Relaxed structures: P63/mmc AuSn(10-11) on P63/mmc Ru(0001)

3 cells of AuSn(10-11) on 15 of Ru(0001), with [1-10-1] along [7-5-20]; the film is strained by +4.2% and +3.8% in the plane and −4.5% along its normal. The learned potential PET-MAD placed the film on the substrate, for up to three pairs of terminations. DFT then relaxed up to 6 Å on each side of the interface, with the rest of the substrate held and the rest of the film rigid, and the same atoms of each slab alone.

The interface (24 Au, 90 Ru and 24 Sn atoms), relaxed in r2SCAN+rVV10:
138
Lattice="-2.6992 9.3502 0 -9.4471 -2.3375 0 0 0 35.84" pbc="T T F"
Ru -9.446 -0.78 6.672
Ru -6.747 -0.78 6.672
Ru -4.048 -0.78 6.672
Ru -8.097 1.557 6.672
Ru -5.397 1.557 6.672
Ru -2.698 1.557 6.672
Ru -9.446 3.895 6.672
Ru -6.747 3.895 6.672
Ru -4.048 3.895 6.672
Ru -1.349 3.895 6.672
Ru -10.796 6.232 6.672
Ru -8.097 6.232 6.672
Ru -5.397 6.232 6.672
Ru -2.698 6.232 6.672
Ru -4.048 8.57 6.672
Ru -8.097 -1.558 8.724
Ru -9.447 0.78 8.724
Ru -6.748 0.78 8.724
Ru -4.049 0.779 8.724
Ru -1.349 0.78 8.724
Ru -10.796 3.117 8.724
Ru -8.097 3.117 8.724
Ru -5.398 3.117 8.724
Ru -2.699 3.117 8.724
Ru -9.447 5.455 8.724
Ru -6.748 5.455 8.724
Ru -4.049 5.455 8.724
Ru -8.097 7.792 8.724
Ru -5.398 7.792 8.724
Ru -2.699 7.792 8.724
Ru -9.448 -0.78 10.875
Ru -6.749 -0.78 10.875
Ru -4.049 -0.78 10.875
Ru -8.098 1.557 10.875
Ru -5.399 1.557 10.875
Ru -2.7 1.557 10.875
Ru -9.448 3.895 10.875
Ru -6.749 3.895 10.875
Ru -4.049 3.895 10.875
Ru -1.35 3.895 10.875
Ru -10.797 6.232 10.875
Ru -8.098 6.232 10.875
Ru -5.399 6.232 10.875
Ru -2.7 6.232 10.875
Ru -4.049 8.57 10.875
Ru -8.098 -1.57 13.022
Ru -9.45 0.78 13.019
Ru -6.744 0.781 13.025
Ru -4.05 0.782 13.028
Ru -1.355 0.781 13.019
Ru -10.789 3.115 13.026
Ru -8.098 3.119 13.02
Ru -5.389 3.11 13.018
Ru -2.704 3.113 13.028
Ru -4.049 5.447 13.026
Ru -9.448 5.453 13.022
Ru -6.752 5.451 13.02
Ru -8.094 7.783 13.026
Ru -5.402 7.791 13.019
Ru -2.691 7.795 13.022
Ru -9.452 -0.772 15.127
Ru -6.765 -0.777 15.128
Ru -4.069 -0.764 15.15
Ru -8.121 1.568 15.131
Ru -6.737 3.888 15.122
Ru -5.42 6.246 15.132
Ru -2.711 6.244 15.128
Ru -4.059 8.569 15.127
Ru -5.407 1.56 15.16
Ru -2.716 1.566 15.164
Ru -9.459 3.908 15.161
Ru -4.056 3.898 15.161
Ru -1.374 3.902 15.15
Ru -10.795 6.23 15.159
Ru -8.115 6.235 15.162
Ru -8.109 -1.542 17.203
Ru -9.451 0.788 17.181
Ru -6.793 0.755 17.2
Ru -1.343 0.773 17.171
Ru -10.809 3.117 17.204
Ru -8.092 3.123 17.183
Ru -5.403 3.117 17.222
Ru -6.752 5.442 17.183
Ru -4.052 5.502 17.201
Ru -8.107 7.8 17.204
Ru -5.41 7.788 17.181
Ru -2.721 7.79 17.204
Ru -4.068 0.786 17.253
Ru -2.716 3.126 17.255
Ru -9.469 5.465 17.254
Sn -2.387 1.363 19.47
Sn -9.429 2.711 19.473
Au -6.572 3.78 19.548
Sn -10.925 6.299 19.529
Sn -7.08 6.791 19.474
Au -8.413 -0.13 19.56
Sn -5.69 1.025 19.591
Sn -3.751 4.398 19.59
Au -4.102 7.331 19.56
Au -8.558 4.924 21.093
Au -3.422 -0.62 21.222
Au -1.19 3.25 21.22
Sn -8.374 -0.356 22.298
Sn -6.234 3.582 22.271
Sn -3.893 7.405 22.298
Au -5.652 0.714 22.367
Au -3.461 4.51 22.366
Au -10.673 6.144 22.352
Sn -10.136 3.233 22.744
Sn -7.882 7.135 22.744
Sn -2.869 1.64 22.759
Au -0.491 0.268 23.971
Au -7.689 1.826 23.971
Au -5.44 5.722 23.971
Sn -5.327 0.458 25.266
Sn -3.078 4.354 25.266
Sn -10.276 5.912 25.266
Au -2.58 1.467 25.497
Au -9.778 3.026 25.497
Au -7.529 6.921 25.497
Sn -9.334 0.177 25.608
Sn -7.084 4.073 25.608
Sn -4.835 7.969 25.608
Au -7.029 -1.153 26.81
Au -4.78 2.743 26.81
Au -2.531 6.639 26.81
Sn -2.165 1.227 28.206
Sn -9.363 2.785 28.206
Sn -7.114 6.681 28.206
Au -9.001 -0.017 28.472
Au -6.752 3.879 28.472
Au -4.503 7.775 28.472
Sn -6.412 1.088 28.639
Sn -4.163 4.984 28.639
Sn -11.36 6.542 28.639
Au -4.191 -0.203 29.245
Au -1.942 3.693 29.245
Au -9.14 5.252 29.245

The strained slab of P63/mmc AuSn(10-11) alone (24 Au and 24 Sn atoms), relaxed in r2SCAN+rVV10:
48
Lattice="-2.6992 9.3502 0 -9.4471 -2.3375 0 0 0 23.04" pbc="T T F"
Sn -1.676 0.84 6.581
Sn -8.874 2.4 6.581
Sn -6.623 6.296 6.581
Au -8.384 -0.536 6.774
Sn -5.9 0.63 6.848
Au -6.135 3.359 6.774
Sn -3.65 4.525 6.848
Sn -10.848 6.085 6.848
Au -3.884 7.255 6.774
Au -3.611 -0.619 8.081
Au -1.361 3.276 8.081
Au -8.559 4.835 8.08
Sn -8.533 -0.311 9.48
Sn -6.284 3.586 9.48
Sn -4.035 7.482 9.48
Au -5.758 0.639 9.655
Au -3.508 4.534 9.655
Au -10.706 6.093 9.655
Sn -2.971 1.622 9.787
Sn -10.169 3.181 9.786
Sn -7.92 7.076 9.787
Au -0.62 0.337 11.143
Au -7.818 1.895 11.143
Au -5.569 5.791 11.143
Sn -5.456 0.527 12.438
Sn -3.207 4.423 12.438
Sn -10.405 5.981 12.438
Au -2.709 1.536 12.669
Au -9.907 3.094 12.669
Au -7.658 6.99 12.669
Sn -9.462 0.246 12.78
Sn -7.213 4.142 12.78
Sn -4.964 8.038 12.78
Au -7.158 -1.084 13.982
Au -4.909 2.812 13.982
Au -2.66 6.707 13.982
Sn -2.294 1.296 15.378
Sn -9.492 2.854 15.378
Sn -7.243 6.75 15.378
Au -9.13 0.052 15.644
Au -6.881 3.948 15.644
Au -4.631 7.844 15.644
Sn -6.541 1.157 15.812
Sn -4.292 5.053 15.812
Sn -11.489 6.611 15.812
Au -4.32 -0.134 16.417
Au -2.071 3.762 16.417
Au -9.268 5.321 16.417

The interface (24 Au, 90 Ru and 24 Sn atoms), relaxed in r2SCAN+rVV10:
138
Lattice="-2.6992 9.3502 0 -9.4471 -2.3375 0 0 0 35.84" pbc="T T F"
Ru -9.446 -0.78 6.882
Ru -6.747 -0.78 6.882
Ru -4.048 -0.78 6.882
Ru -8.097 1.557 6.882
Ru -5.397 1.557 6.882
Ru -2.698 1.557 6.882
Ru -9.446 3.895 6.882
Ru -6.747 3.895 6.882
Ru -4.048 3.895 6.882
Ru -1.349 3.895 6.882
Ru -10.796 6.232 6.882
Ru -8.097 6.232 6.882
Ru -5.397 6.232 6.882
Ru -2.698 6.232 6.882
Ru -4.048 8.57 6.882
Ru -8.097 -1.558 8.934
Ru -9.447 0.78 8.934
Ru -6.748 0.78 8.934
Ru -4.049 0.779 8.934
Ru -1.349 0.78 8.934
Ru -10.796 3.117 8.934
Ru -8.097 3.117 8.934
Ru -5.398 3.117 8.934
Ru -2.699 3.117 8.934
Ru -9.447 5.455 8.934
Ru -6.748 5.455 8.934
Ru -4.049 5.455 8.934
Ru -8.097 7.792 8.934
Ru -5.398 7.792 8.934
Ru -2.699 7.792 8.934
Ru -9.448 -0.78 11.085
Ru -6.749 -0.78 11.085
Ru -4.049 -0.78 11.085
Ru -8.098 1.557 11.085
Ru -5.399 1.557 11.085
Ru -2.7 1.557 11.085
Ru -9.448 3.895 11.085
Ru -6.749 3.895 11.085
Ru -4.049 3.895 11.085
Ru -1.35 3.895 11.085
Ru -10.797 6.232 11.085
Ru -8.098 6.232 11.085
Ru -5.399 6.232 11.085
Ru -2.7 6.232 11.085
Ru -4.049 8.57 11.085
Ru -8.086 -1.563 13.23
Ru -9.434 0.78 13.228
Ru -6.737 0.775 13.23
Ru -4.042 0.777 13.238
Ru -1.345 0.768 13.233
Ru -10.79 3.105 13.234
Ru -8.089 3.103 13.233
Ru -5.388 3.107 13.226
Ru -2.682 3.105 13.222
Ru -9.438 5.45 13.243
Ru -6.741 5.45 13.229
Ru -4.041 5.45 13.223
Ru -8.088 7.787 13.237
Ru -5.388 7.79 13.235
Ru -2.693 7.788 13.232
Ru -9.456 -0.776 15.327
Ru -6.758 3.902 15.337
Ru -4.029 3.894 15.319
Ru -5.403 6.235 15.333
Ru -2.699 6.238 15.341
Ru -6.739 -0.783 15.372
Ru -4.04 -0.774 15.372
Ru -8.089 1.546 15.357
Ru -5.397 1.547 15.366
Ru -2.699 1.561 15.368
Ru -9.438 3.888 15.368
Ru -1.348 3.883 15.364
Ru -10.794 6.232 15.355
Ru -8.092 6.23 15.365
Ru -4.048 8.575 15.375
Ru -5.373 3.142 17.346
Ru -8.098 -1.552 17.374
Ru -9.426 0.777 17.425
Ru -6.726 0.77 17.433
Ru -4.053 0.78 17.447
Ru -1.343 0.788 17.441
Ru -10.806 3.133 17.402
Ru -8.069 3.106 17.414
Ru -2.704 3.115 17.44
Ru -9.449 5.43 17.439
Ru -6.736 5.444 17.415
Ru -4.042 5.435 17.364
Ru -8.087 7.787 17.422
Ru -5.408 7.752 17.424
Ru -2.678 7.759 17.414
Sn -9.647 7.159 19.715
Sn -4.068 8.478 19.717
Au -9.288 -0.845 19.813
Au -7.93 1.661 19.83
Sn -5.278 2.361 19.817
Sn -1.245 3.99 19.799
Sn -7.912 4.46 19.818
Au -10.744 4.571 19.801
Au -4.99 -0.268 19.91
Au -2.668 1.524 19.929
Au -6.341 6.719 19.87
Sn -3.893 5.355 19.991
Au -7.197 -0.191 21.807
Au -2.766 7.652 21.999
Au -4.928 3.841 22.061
Au -9.491 1.338 22.582
Sn -2.63 2.502 22.608
Au -7.328 5.202 22.567
Sn -7.577 8.01 22.642
Sn -9.897 4.106 22.663
Au -2.264 -0.261 22.814
Sn -6.811 2.226 23.216
Sn -9.05 -1.571 23.254
Sn -4.729 6.236 23.325
Au -4.239 0.824 24.433
Au -1.99 4.72 24.433
Au -9.188 6.278 24.433
Sn -9.118 1.048 25.783
Sn -6.869 4.944 25.783
Sn -4.62 8.84 25.783
Au -8.608 -1.849 25.944
Au -6.359 2.047 25.944
Au -4.11 5.943 25.944
Sn -5.889 -0.821 26.07
Sn -3.64 3.075 26.07
Sn -10.838 4.634 26.07
Au -1.301 1.732 27.456
Au -8.499 3.29 27.456
Au -6.25 7.186 27.456
Sn -8.405 -1.96 28.758
Au -5.883 -0.817 28.81
Sn -6.156 1.936 28.758
Au -3.634 3.079 28.81
Au -10.832 4.637 28.81
Sn -3.906 5.832 28.758
Sn -3.179 0.222 28.979
Sn -10.377 1.78 28.979
Sn -8.127 5.676 28.979

The strained slab of P63/mmc AuSn(10-11) alone (24 Au and 24 Sn atoms), relaxed in r2SCAN+rVV10:
48
Lattice="-2.6992 9.3502 0 -9.4471 -2.3375 0 0 0 23.04" pbc="T T F"
Au -0.586 1.332 6.689
Au -7.784 2.891 6.689
Au -5.534 6.787 6.689
Sn -5.551 1.602 7.208
Sn -3.301 5.498 7.208
Sn -10.5 7.056 7.209
Au -5.224 -1.184 7.384
Au -2.975 2.712 7.384
Au -10.173 4.27 7.384
Sn -2.647 -0.075 7.622
Sn -9.844 1.483 7.622
Sn -7.595 5.379 7.622
Au -7.169 -0.06 9.037
Au -4.92 3.835 9.037
Au -2.67 7.731 9.038
Au -2.167 -0.352 10.326
Au -9.365 1.207 10.326
Sn -2.617 2.505 10.263
Sn -9.815 4.064 10.263
Au -7.116 5.103 10.326
Sn -7.566 7.96 10.263
Sn -8.855 -1.685 10.578
Sn -6.605 2.211 10.578
Sn -4.356 6.107 10.578
Au -4.252 0.852 11.881
Au -2.002 4.747 11.881
Au -9.2 6.306 11.881
Sn -9.13 1.076 13.23
Sn -6.881 4.971 13.23
Sn -4.632 8.867 13.23
Au -8.62 -1.822 13.392
Au -6.371 2.074 13.392
Au -4.122 5.97 13.392
Sn -5.901 -0.793 13.517
Sn -3.652 3.103 13.517
Sn -10.85 4.661 13.517
Au -1.313 1.759 14.903
Au -8.511 3.317 14.903
Au -6.262 7.213 14.903
Sn -8.417 -1.933 16.206
Sn -6.168 1.963 16.206
Sn -3.919 5.859 16.206
Au -5.896 -0.79 16.258
Au -3.646 3.106 16.258
Au -10.844 4.664 16.258
Sn -3.191 0.249 16.426
Sn -10.389 1.807 16.426
Sn -8.139 5.703 16.426
